Relaxed structures: P63mc CdS(10-10) on Fm-3m CaO(100)

3 cells of CdS(10-10) on 7 of CaO(100), with [1-21-3] along [01-3]; the film is strained by +0.1% and −4.6% in the plane and +2.6% along its normal. The learned potential PET-MAD placed the film on the substrate, for up to three pairs of terminations. DFT then relaxed up to 6 Å on each side of the interface, with the rest of the substrate held and the rest of the film rigid, and the same atoms of each slab alone.

The interface (56 Ca, 36 Cd, 56 O and 36 S atoms), relaxed in r2SCAN+rVV10:
184
Lattice="3.3892 6.7783 0 -10.1675 3.3892 0 0 0 53.76" pbc="T T F"
Ca -1.694 1.692 7.261
O -6.779 3.386 7.292
O -3.39 3.386 7.292
O -0.001 3.386 7.292
Ca -8.472 5.081 7.261
Ca -5.083 5.081 7.261
Ca -1.694 5.081 7.261
Ca 1.696 5.081 7.261
O -6.779 6.775 7.292
O -3.39 6.775 7.292
O -0.001 6.775 7.292
O 3.389 6.775 7.292
Ca -5.083 8.47 7.261
Ca -1.694 8.47 7.261
O -5.085 1.694 9.637
O -1.695 1.694 9.637
Ca -6.778 3.388 9.627
Ca -3.389 3.388 9.627
Ca 0.001 3.388 9.627
O -8.474 5.084 9.637
O -5.085 5.084 9.637
O -1.695 5.084 9.637
O 1.694 5.084 9.637
Ca -6.778 6.777 9.627
Ca -3.389 6.777 9.627
Ca 0.001 6.777 9.627
Ca 3.39 6.777 9.627
O -5.085 8.473 9.637
O 0 0 12.019
Ca -5.084 1.695 12.019
Ca -1.695 1.695 12.019
O -6.778 3.389 12.019
O -3.389 3.389 12.019
O 0 3.389 12.019
Ca -8.473 5.084 12.019
Ca -5.084 5.084 12.019
Ca -1.695 5.084 12.019
Ca 1.695 5.084 12.019
O -6.778 6.778 12.019
O -3.389 6.778 12.019
O 0 6.778 12.019
Ca -5.084 8.473 12.019
Ca 0 0 14.416
O -5.084 1.695 14.416
O -1.695 1.695 14.416
Ca -6.778 3.389 14.416
Ca -3.389 3.389 14.416
Ca 0 3.389 14.416
O -8.473 5.084 14.416
O -5.084 5.084 14.416
O -1.695 5.084 14.416
O 1.695 5.084 14.416
Ca -6.778 6.778 14.416
Ca -3.389 6.778 14.416
Ca 0 6.778 14.416
O -5.084 8.473 14.416
O 0 0 16.812
Ca -5.084 1.695 16.812
Ca -1.695 1.695 16.812
O -6.778 3.389 16.812
O -3.389 3.389 16.812
O 0 3.389 16.812
Ca -8.473 5.084 16.812
Ca -5.084 5.084 16.812
Ca -1.695 5.084 16.812
Ca 1.695 5.084 16.812
O -6.778 6.778 16.812
O -3.389 6.778 16.812
O 0 6.778 16.812
Ca -5.084 8.473 16.812
Ca 0 0 19.209
O -5.084 1.695 19.209
O -1.695 1.695 19.209
Ca -6.778 3.389 19.209
Ca -3.389 3.389 19.209
Ca 0 3.389 19.209
O -8.473 5.084 19.209
O -5.084 5.084 19.209
O -1.695 5.084 19.209
O 1.695 5.084 19.209
Ca -6.778 6.778 19.209
Ca -3.389 6.778 19.209
Ca 0 6.778 19.209
O -5.084 8.473 19.209
O -0.023 0.018 21.614
Ca -5.095 1.698 21.577
Ca -1.689 1.69 21.583
O -6.764 3.41 21.588
O -3.382 3.389 21.61
O -0.021 3.37 21.606
Ca -8.475 5.084 21.586
Ca -5.081 5.094 21.604
Ca -1.692 5.082 21.587
Ca 1.696 5.084 21.593
O -6.754 6.762 21.619
O -3.408 6.764 21.623
O 0.02 6.797 21.592
Ca -5.082 8.466 21.611
O -5.081 1.759 23.812
O -1.704 5.034 23.849
O -8.481 5.075 23.835
Ca -3.382 3.392 23.94
O 1.723 5.135 23.867
O -5.12 8.441 23.92
Ca -10.127 3.376 23.999
Ca -6.833 3.354 23.995
Ca 0.053 3.417 24.041
Ca -0.064 6.711 23.966
Ca -6.835 6.793 23.997
Ca -3.301 6.844 24.062
O -5.006 5.114 24.237
O -1.73 1.688 24.29
Cd -2.266 1.574 26.48
Cd -4.913 4.859 26.488
S -1.059 7.03 26.615
S 1.137 3.552 26.716
S -6.953 3.479 26.767
Cd -7.02 8.182 27.334
S -2.898 3.716 27.686
Cd -0.648 4.935 27.845
S -4.965 6.967 27.892
S -0.612 0.344 27.958
Cd -8.529 4.883 28.026
Cd -2.712 8.278 27.969
Cd -3.362 3.251 30.19
S -0.009 5.281 30.281
Cd -5.639 6.591 30.32
S -5.549 1.962 30.361
S -7.829 5.35 30.374
Cd 2.148 6.572 30.384
S -1.66 1.934 31.594
Cd -7.379 3.197 31.563
Cd 0.529 3.197 31.563
S -3.919 5.323 31.594
Cd -1.73 6.586 31.563
S -6.179 8.712 31.594
Cd -2.296 1.503 34.003
S -6.743 3.626 33.971
S 1.165 3.626 33.971
Cd -4.555 4.892 34.003
S -1.095 7.016 33.971
Cd -6.815 8.281 34.003
S -0.53 0.239 35.282
S -2.79 3.628 35.282
Cd -8.508 4.891 35.25
Cd -0.6 4.891 35.25
S -5.049 7.018 35.282
Cd -2.86 8.28 35.25
S -5.614 1.932 37.659
Cd -3.425 3.198 37.691
S -7.873 5.321 37.659
S 0.035 5.321 37.659
Cd -5.685 6.587 37.691
Cd 2.223 6.587 37.691
Cd -7.379 3.197 38.938
Cd 0.529 3.197 38.938
Cd -1.73 6.586 38.938
S -1.66 1.934 38.969
S -3.919 5.323 38.969
S -6.179 8.712 38.969
S -6.743 3.626 41.347
S 1.165 3.626 41.347
S -1.095 7.016 41.347
Cd -2.296 1.503 41.379
Cd -4.555 4.892 41.379
Cd -6.815 8.281 41.379
Cd -8.565 4.858 42.548
Cd -0.657 4.858 42.548
Cd -2.917 8.247 42.548
S -0.577 0.203 42.698
S -2.836 3.592 42.698
S -5.096 6.981 42.698
S -5.661 1.925 44.963
S -7.92 5.314 44.963
S -0.012 5.314 44.963
Cd -3.424 3.164 45.189
Cd -5.683 6.553 45.189
Cd 2.225 6.553 45.189
Cd -7.782 2.957 45.702
Cd 0.127 2.957 45.702
Cd -2.133 6.346 45.702
S -1.809 1.802 46.522
S -4.068 5.191 46.522
S -6.327 8.58 46.522

The strained slab of P63mc CdS(10-10) alone (36 Cd and 36 S atoms), relaxed in r2SCAN+rVV10:
72
Lattice="3.3892 6.7783 0 -10.1675 3.3892 0 0 0 33.6" pbc="T T F"
S -6.878 3.506 6.751
S 1.03 3.506 6.751
S -1.229 6.895 6.751
Cd -2.683 1.273 7.569
Cd -4.942 4.662 7.568
Cd -7.202 8.052 7.568
Cd -8.492 4.869 8.08
Cd -0.584 4.869 8.08
Cd -2.843 8.258 8.08
S -0.561 0.242 8.31
S -2.821 3.631 8.31
S -5.08 7.02 8.31
S -5.642 1.906 10.571
S -7.902 5.296 10.571
S 0.006 5.296 10.571
Cd -3.466 3.175 10.721
Cd -5.726 6.564 10.721
Cd 2.182 6.564 10.721
S -1.644 1.943 11.921
Cd -7.363 3.206 11.889
Cd 0.546 3.206 11.889
S -3.903 5.332 11.921
Cd -1.714 6.595 11.889
S -6.163 8.721 11.921
Cd -2.28 1.512 14.33
S -6.727 3.636 14.298
S 1.181 3.636 14.298
Cd -4.539 4.902 14.33
S -1.078 7.025 14.298
Cd -6.798 8.291 14.33
S -0.514 0.248 15.608
S -2.773 3.638 15.608
Cd -8.492 4.901 15.577
Cd -0.584 4.901 15.577
S -5.033 7.027 15.608
Cd -2.844 8.29 15.577
S -5.597 1.941 17.986
Cd -3.409 3.207 18.018
S -7.857 5.33 17.986
S 0.051 5.33 17.986
Cd -5.669 6.596 18.018
Cd 2.239 6.596 18.018
S -1.644 1.943 19.296
Cd -7.363 3.206 19.265
Cd 0.546 3.206 19.265
S -3.903 5.332 19.296
Cd -1.714 6.595 19.265
S -6.163 8.721 19.296
Cd -2.28 1.512 21.706
S -6.727 3.636 21.674
S 1.181 3.636 21.674
Cd -4.539 4.902 21.706
S -1.078 7.025 21.674
Cd -6.798 8.291 21.706
Cd -8.549 4.867 22.875
Cd -0.641 4.867 22.875
Cd -2.9 8.257 22.875
S -0.561 0.212 23.025
S -2.82 3.601 23.025
S -5.08 6.99 23.025
S -5.644 1.934 25.29
S -7.904 5.324 25.29
S 0.004 5.324 25.29
Cd -3.408 3.173 25.516
Cd -5.667 6.562 25.516
Cd 2.241 6.562 25.516
Cd -7.765 2.966 26.029
Cd 0.143 2.966 26.029
Cd -2.117 6.355 26.029
S -1.792 1.811 26.849
S -4.052 5.2 26.849
S -6.311 8.589 26.849
